Relaxed structures: RbO4Br

Films of RbO4Br with (100) faces were cut to different thicknesses. Each has the bulk's composition, and bare surfaces. The in-plane lattice was held at the bulk's, and all atoms relaxed.

The (100) surface of RbO4Br (Pnma), 4.7 Å film, relaxed in HSE06:
12
Lattice="6.1931 0 0 0 7.8588 0 0 0 16.8093" pbc="T T F"
O 1.548 4.596 6.166
O 0.243 6.703 7.111
O 2.854 6.703 7.111
Br 1.548 5.769 7.259
Rb 1.548 1.819 7.406
O 4.645 2.755 8.074
O 1.548 5.104 8.735
Rb 4.645 6.039 9.403
Br 4.645 2.09 9.55
O 3.339 1.155 9.698
O 5.95 1.155 9.698
O 4.645 3.263 10.643

The (100) surface of RbO4Br (Pnma), 4.7 Å film, relaxed in PBEsol:
12
Lattice="6.0466 0 0 0 7.7383 0 0 0 16.8093" pbc="T T F"
O 1.512 4.513 6.128
O 0.188 6.647 7.097
O 2.835 6.647 7.097
Br 1.512 5.697 7.241
Rb 1.512 1.807 7.425
O 4.535 2.726 8.073
O 1.512 5.012 8.736
Rb 4.535 5.932 9.385
Br 4.535 2.042 9.568
O 3.212 1.091 9.712
O 5.858 1.091 9.712
O 4.535 3.225 10.682

The (100) surface of RbO4Br (Pnma), 4.7 Å film, relaxed in r2SCAN:
12
Lattice="6.0188 0 0 0 7.7131 0 0 0 16.8093" pbc="T T F"
O 1.505 4.529 6.103
O 0.189 6.628 7.111
O 2.82 6.628 7.111
Br 1.505 5.681 7.234
Rb 1.505 1.81 7.384
O 4.514 2.744 8.103
O 1.505 4.969 8.706
Rb 4.514 5.903 9.425
Br 4.514 2.032 9.575
O 3.199 1.085 9.698
O 5.829 1.085 9.698
O 4.514 3.184 10.706

The (100) surface of RbO4Br (Pnma), 9.4 Å film, relaxed in HSE06:
24
Lattice="6.1931 0 0 0 7.8588 0 0 0 21.5039" pbc="T T F"
O 1.548 4.464 6.242
Rb 1.548 1.559 7.034
O 0.249 6.503 7.323
O 2.847 6.503 7.323
Br 1.548 5.551 7.423
O 4.645 2.799 7.617
O 1.548 4.785 8.842
Br 4.645 2.294 9.143
O 3.332 1.386 9.392
O 5.957 1.386 9.392
Rb 4.645 6.404 9.77
O 4.645 3.518 10.177
O 1.548 7.447 11.327
Rb 1.548 2.475 11.734
O 0.236 5.315 12.112
O 2.861 5.315 12.112
Br 1.548 6.224 12.361
O 4.645 0.855 12.662
O 1.548 6.729 13.887
Br 4.645 1.621 14.081
O 3.346 2.574 14.18
O 5.944 2.574 14.18
Rb 4.645 5.489 14.47
O 4.645 0.534 15.262

The (100) surface of RbO4Br (Pnma), 9.4 Å film, relaxed in PBEsol:
24
Lattice="6.0466 0 0 0 7.7383 0 0 0 21.5039" pbc="T T F"
O 1.512 4.427 6.124
Rb 1.512 1.616 7.088
O 0.194 6.484 7.245
O 2.829 6.484 7.245
Br 1.512 5.516 7.333
O 4.535 2.778 7.697
O 1.512 4.717 8.764
Br 4.535 2.21 9.227
O 3.203 1.279 9.449
O 5.867 1.279 9.449
Rb 4.535 6.223 9.673
O 4.535 3.415 10.318
O 1.512 7.284 11.186
Rb 1.512 2.354 11.831
O 0.18 5.149 12.055
O 2.843 5.149 12.055
Br 1.512 6.079 12.277
O 4.535 0.848 12.74
O 1.512 6.647 13.807
Br 4.535 1.647 14.171
O 3.218 2.615 14.259
O 5.852 2.615 14.259
Rb 4.535 5.486 14.416
O 4.535 0.558 15.38

The (100) surface of RbO4Br (Pnma), 9.4 Å film, relaxed in r2SCAN:
24
Lattice="6.0188 0 0 0 7.7131 0 0 0 21.5039" pbc="T T F"
O 1.505 4.341 6.274
Rb 1.505 1.501 7.05
O 0.197 6.363 7.419
O 2.812 6.363 7.419
Br 1.505 5.398 7.498
O 4.514 2.93 7.719
O 1.505 4.582 8.907
Br 4.514 2.301 9.211
O 3.195 1.362 9.393
O 5.833 1.362 9.393
Rb 4.514 6.333 9.858
O 4.514 3.442 10.355
O 1.505 7.299 11.149
Rb 1.505 2.477 11.645
O 0.186 5.218 12.111
O 2.824 5.218 12.111
Br 1.505 6.157 12.293
O 4.514 0.725 12.597
O 1.505 6.787 13.785
Br 4.514 1.542 14.006
O 3.207 2.506 14.085
O 5.822 2.506 14.085
Rb 4.514 5.358 14.453
O 4.514 0.485 15.23

The (100) surface of RbO4Br (Pnma), 14.1 Å film, relaxed in HSE06:
36
Lattice="6.1931 0 0 0 7.8588 0 0 0 26.1985" pbc="T T F"
O 1.548 4.422 6.355
Rb 1.548 1.478 6.988
O 4.645 2.89 7.532
O 0.25 6.446 7.463
O 2.846 6.446 7.463
Br 1.548 5.492 7.552
O 1.548 4.704 8.959
Br 4.645 2.375 9.052
O 3.333 1.464 9.297
O 5.956 1.464 9.297
Rb 4.645 6.528 9.956
O 4.645 3.584 10.107
O 1.548 7.487 11.228
Rb 1.548 2.705 11.462
O 4.645 0.71 12.348
O 0.242 5.474 12.299
O 2.855 5.474 12.299
Br 1.548 6.416 12.425
Br 4.645 1.443 13.774
O 3.338 2.385 13.899
O 5.951 2.385 13.899
O 1.548 7.149 13.851
Rb 4.645 5.153 14.737
O 4.645 0.372 14.97
O 1.548 4.275 16.092
Rb 1.548 1.33 16.242
O 0.237 6.395 16.902
O 2.86 6.395 16.902
Br 1.548 5.484 17.147
O 4.645 3.154 17.239
Br 4.645 2.366 18.647
O 3.347 1.412 18.736
O 5.943 1.412 18.736
O 1.548 4.969 18.666
Rb 4.645 6.381 19.211
O 4.645 3.437 19.843

The (100) surface of RbO4Br (Pnma), 14.1 Å film, relaxed in PBEsol:
36
Lattice="6.0466 0 0 0 7.7383 0 0 0 26.1985" pbc="T T F"
O 1.512 4.397 6.319
Rb 1.512 1.527 7.045
O 0.196 6.424 7.491
O 2.827 6.424 7.491
O 4.535 2.942 7.606
Br 1.512 5.452 7.559
O 1.512 4.615 8.967
Br 4.535 2.374 9.13
O 3.207 1.438 9.353
O 5.863 1.438 9.353
Rb 4.535 6.458 9.975
O 4.535 3.562 10.243
O 1.512 7.405 11.195
Rb 1.512 2.689 11.489
O 4.535 0.67 12.337
O 0.188 5.366 12.286
O 2.836 5.366 12.286
Br 1.512 6.325 12.415
Br 4.535 1.413 13.784
O 3.211 2.372 13.912
O 5.859 2.372 13.912
O 1.512 7.068 13.861
Rb 4.535 5.05 14.71
O 4.535 0.333 15.003
O 1.512 4.176 15.956
Rb 1.512 1.28 16.224
O 0.183 6.3 16.845
O 2.84 6.3 16.845
Br 1.512 5.365 17.068
O 4.535 3.123 17.232
Br 4.535 2.286 18.64
O 1.512 4.797 18.593
O 3.219 1.315 18.708
O 5.851 1.315 18.708
Rb 4.535 6.211 19.153
O 4.535 3.341 19.88

The (100) surface of RbO4Br (Pnma), 14.1 Å film, relaxed in r2SCAN:
36
Lattice="6.0188 0 0 0 7.7131 0 0 0 26.1985" pbc="T T F"
O 1.505 4.342 6.371
Rb 1.505 1.469 7.031
O 0.197 6.357 7.527
O 2.812 6.357 7.527
Br 1.505 5.394 7.6
O 4.514 2.992 7.678
O 1.505 4.569 9.005
Br 4.514 2.36 9.167
O 3.196 1.422 9.349
O 5.833 1.422 9.349
Rb 4.514 6.417 10.006
O 4.514 3.497 10.32
O 1.505 7.359 11.182
Rb 1.505 2.677 11.482
O 0.19 5.354 12.305
O 2.82 5.354 12.305
O 4.514 0.636 12.361
Br 1.505 6.308 12.414
Br 4.514 1.405 13.784
O 1.505 7.077 13.838
O 3.199 2.359 13.894
O 5.829 2.359 13.894
Rb 4.514 5.036 14.716
O 4.514 0.354 15.017
O 1.505 4.216 15.879
Rb 1.505 1.296 16.192
O 0.186 6.292 16.85
O 2.823 6.292 16.85
Br 1.505 5.353 17.032
O 4.514 3.144 17.194
O 1.505 4.721 18.521
Br 4.514 2.319 18.598
O 3.206 1.356 18.672
O 5.822 1.356 18.672
Rb 4.514 6.244 19.168
O 4.514 3.371 19.828
